Relaxed point defects in ScIrS3 (R-3)

Each is one defect in a periodic cell, named by the atoms that it adds and removes. Nearby atoms may have rearranged, and its site needn't be the most stable one. Unless it was free, the lattice is the bulk crystal's, which may come from another functional.

Mg in place of one Sc atom (Ir12MgS36Sc11, charge -1), relaxed in r2SCAN:
60
Lattice="6.3121 -7.2886 -5.3824 -3.156 9.1107 -5.3824 6.3121 7.2886 5.3824" pbc="T T T"
S 4.068 -0.046 -9.35
S 4.316 3.56 -9.339
Ir 3.158 1.824 -8.195
S 5.245 -1.952 -6.84
S 5.094 1.947 -6.823
S 2.082 3.447 -6.824
S 5.404 5.52 -6.842
Sc 6.274 0.045 -5.605
Sc 3.143 5.406 -5.613
Sc 6.32 -3.624 -5.193
Sc 0.005 7.282 -5.189
Sc 6.302 7.29 -5.19
Mg 3.157 1.825 -4.996
S 7.39 -1.662 -3.955
S 0.884 1.771 -3.953
S 4.251 3.814 -3.954
S 4.05 7.233 -3.954
S 7.387 9.246 -3.966
S 4.083 -3.697 -3.931
S 4.331 -0.118 -3.943
S 7.219 1.787 -3.941
S 1.166 5.362 -3.943
S 7.473 5.386 -3.925
S 1.059 9.24 -3.932
S 4.309 10.839 -3.94
Ir 3.171 -1.829 -2.76
Ir 9.474 -1.818 -2.78
Ir 0 3.634 -2.771
Ir 6.311 3.659 -2.76
Ir 3.149 9.101 -2.77
Ir 6.312 0 -2.622
Ir 3.158 5.467 -2.621
Ir 9.47 5.483 -2.623
Ir -0.015 10.931 -2.624
Ir 6.318 10.919 -2.629
S 2.091 -0.139 -1.45
S 8.402 -0.133 -1.452
S 5.391 1.872 -1.452
S 2 3.727 -1.462
S 5.145 9.196 -1.464
S 5.164 -1.735 -1.449
S 8.312 3.752 -1.438
S 5.237 5.341 -1.443
S 2.237 7.331 -1.436
S 8.608 7.37 -1.436
S 2.071 10.783 -1.442
S 5.409 12.782 -1.437
Sc 3.155 1.817 -0.204
Sc 9.464 1.823 -0.198
Sc 6.371 7.299 -0.226
Sc 3.157 12.743 -0.201
Sc 6.31 3.65 0.194
Sc 3.164 9.103 0.197
S 4.069 3.599 1.435
S 7.393 5.605 1.447
S 4.34 7.191 1.436
S 4.221 11.06 1.452
Ir 6.313 7.289 2.767
S 5.148 5.549 3.934
S 5.405 9.155 3.944
